Relaxed point defects in VZr4N (C2/c)

Each is one defect in a periodic cell, named by the atoms that it adds and removes. Nearby atoms may have rearranged, and its site needn't be the most stable one. Unless it was free, the lattice is the bulk crystal's, which may come from another functional.

Cu in place of one Zr atom (CuN8V8Zr31), relaxed in r2SCAN:
48
Lattice="2.644 5.8067 -7.2572 2.644 -5.8067 -7.2572 -5.3461 0 -14.4799" pbc="T T T"
V -0.705 -0.678 -27.195
N -1.364 0.058 -25.396
Zr 0.394 -0.695 -24.232
Zr -1.75 -2.004 -22.088
Zr -1.582 3.876 -22.096
Zr 1.591 -1.012 -21.363
Zr -0.906 0.736 -20.664
V -3.368 -0.653 -19.884
Zr -0.447 -2.112 -19.246
Zr -0.483 3.678 -19.22
Zr -2.99 -3.836 -18.597
Zr 2.419 -1.016 -18.471
Zr -2.929 1.891 -18.464
N -4.034 0.028 -18.068
Zr 0.223 1.024 -17.756
Zr -2.237 -0.727 -16.961
V 0.665 -2.211 -16.295
V 0.634 3.599 -16.305
Zr -1.798 -3.631 -15.66
Zr 3.504 -0.734 -15.556
Zr -1.823 2.193 -15.597
Zr 1.022 1.006 -14.888
N -0.028 -2.901 -14.495
N -5.33 -0.007 -14.487
N 0.016 2.925 -14.48
Zr -1.114 -1.008 -14.106
Zr 1.761 -2.152 -13.369
Zr -3.607 0.815 -13.414
Zr 1.945 3.548 -13.429
V -0.683 -3.586 -12.679
V -0.607 2.218 -12.671
Zr 2.171 0.727 -12.047
Zr -0.251 -1.026 -11.216
N -1.326 -2.907 -10.851
N -1.318 2.905 -10.864
Zr 2.905 -1.85 -10.545
Zr -2.45 1.043 -10.544
Zr 2.871 3.953 -10.476
Zr 0.468 -3.62 -9.667
Zr 0.459 2.142 -9.745
V 3.303 0.705 -9.075
Zr 0.85 -0.744 -8.386
Zr -1.581 1.018 -7.628
N 2.634 -0.041 -7.245
Cu 1.392 -4.126 -6.901
Zr 1.559 1.874 -6.877
Zr -0.47 0.751 -4.755
V 0.618 0.706 -1.782

Cu in place of one V atom (CuN8V7Zr32, net moment 1.2 μB), relaxed in r2SCAN:
48
Lattice="2.644 5.8067 -7.2572 2.644 -5.8067 -7.2572 -5.3461 0 -14.4799" pbc="T T T"
Zr 0.424 -0.74 -24.275
V -2.01 0.718 -23.624
Zr -1.616 -1.86 -22.111
Zr -1.63 3.925 -22.104
N -2.647 0.066 -21.809
Zr 1.484 -1.001 -21.382
Zr -0.952 0.758 -20.627
Zr -0.467 -2.132 -19.227
Zr -0.493 3.643 -19.249
Zr -2.932 -3.903 -18.495
Zr 2.424 -1.001 -18.498
Zr -2.932 1.851 -18.497
N 1.294 2.891 -18.12
Zr 0.197 1.002 -17.755
Zr -2.27 -0.741 -17.007
V 0.652 -2.201 -16.297
V 0.612 3.606 -16.326
Zr -1.826 -3.655 -15.625
Zr 3.484 -0.74 -15.606
Zr -1.831 2.177 -15.644
Zr 1.033 1.036 -14.861
N -0.03 -2.915 -14.503
N 5.278 0.005 -14.485
N -0.055 2.921 -14.504
Zr -1.11 -1.021 -14.132
Zr 1.757 -2.164 -13.374
Zr 1.731 3.675 -13.396
Zr -3.546 0.763 -13.348
V -0.69 -3.571 -12.683
V 4.627 -0.704 -12.7
V -0.69 2.243 -12.683
Zr 2.166 0.763 -12.018
Zr -0.27 -1.021 -11.234
N 3.976 0.005 -10.915
N -1.326 2.921 -10.861
Zr 2.894 -1.881 -10.519
Zr -2.413 1.036 -10.505
Zr 2.88 3.946 -10.512
Zr 0.446 -3.655 -9.74
Zr 0.451 2.177 -9.722
Zr 0.89 -0.741 -8.359
Zr -1.577 1.002 -7.611
Zr 1.552 -3.903 -6.871
Zr 1.552 1.851 -6.869
Cu 1.983 -1.163 -5.443
Zr -0.429 0.758 -4.738
N 1.267 0.066 -3.556
V 0.63 0.718 -1.741

Cu in place of one N atom (CuN7V8Zr32, net moment 0.4 μB), relaxed in r2SCAN:
48
Lattice="2.644 5.8067 -7.2572 2.644 -5.8067 -7.2572 -5.3461 0 -14.4799" pbc="T T T"
V -0.689 -0.867 -27.121
Zr 0.413 -0.816 -24.267
V -1.999 0.656 -23.57
Zr -1.71 -2.008 -22.097
Zr -1.556 4.014 -22.094
N -2.669 -0.007 -21.784
Cu -2.428 -4.923 -21.623
Zr 1.446 -1.064 -21.396
Zr -0.898 0.694 -20.632
Zr -0.483 3.563 -19.26
Zr -0.496 -2.158 -19.195
Zr -2.897 -4.019 -18.621
Zr -2.9 1.846 -18.531
Zr 2.399 -0.972 -18.439
N 1.316 -2.864 -18.066
N 1.306 2.878 -18.12
Zr 0.195 1.002 -17.731
Zr -2.235 -0.796 -17.036
V 0.669 -2.19 -16.264
V 0.674 3.557 -16.258
Zr -1.859 -3.683 -15.641
Zr 3.552 -0.689 -15.565
Zr -1.906 2.035 -15.561
Zr 0.978 0.985 -14.831
N -0.026 -2.978 -14.506
N -0.141 2.851 -14.466
Zr -1.061 -1.109 -14.174
Zr 1.772 -2.179 -13.396
Zr 1.56 3.707 -13.306
Zr -3.101 0.636 -12.998
V -0.664 -3.654 -12.677
V -0.732 2.212 -12.596
Zr 2.16 0.718 -11.986
Zr -0.32 -1.017 -11.271
N 3.972 -0.021 -10.905
Zr 2.887 -1.928 -10.556
Zr 2.926 3.868 -10.504
Zr -2.377 1.048 -10.348
Zr 0.468 -3.695 -9.815
Zr 0.475 2.197 -9.713
Zr 0.854 -0.696 -8.406
Zr -1.609 0.97 -7.597
Zr 1.649 1.925 -6.926
Zr 1.059 -3.411 -6.839
V 1.981 -0.729 -5.543
Zr -0.448 0.747 -4.833
N 1.366 -0.095 -3.782
V 0.625 0.794 -2.18
